Relaxed crystal structures

Sc2FeSi2 (C2/m), relaxed in PBEsol:
{"group": "C2/m", "cell": {"a": 9.785, "b": 3.939, "c": 9.329, "beta": 118.66}, "sites": [["Sc", "4i", -0.0012, 0, 0.3278], ["Sc", "4i", 0.1853, 0, 0.1077], ["Fe", "4i", 0.2711, 0, 0.6261], ["Si", "4i", 0.3529, 0, 0.4343], ["Si", "4i", 0.4934, 0, 0.1267]]}

BaSi (Cmcm), no spin, relaxed in r2SCAN:
{"group": "Cmcm", "cell": {"a": 5.063, "b": 12.051, "c": 4.144}, "sites": [["Ba", "4c", 0, 0.1392, 0.25], ["Si", "4c", 0, 0.4425, 0.25]]}

Ba4ZnSi3 (Amm2), relaxed in r2SCAN:
{"group": "Amm2", "cell": {"a": 8.544, "b": 4.998, "c": 12.29}, "sites": [["Ba", "2a", 0, 0, 0.135], ["Ba", "2b", 0.5, 0, 0.1364], ["Ba", "4c", 0.2598, 0, 0.8566], ["Zn", "2a", 0, 0, 0.4418], ["Si", "2b", 0.5, 0, 0.4459], ["Si", "4c", 0.2562, 0, 0.5545]]}
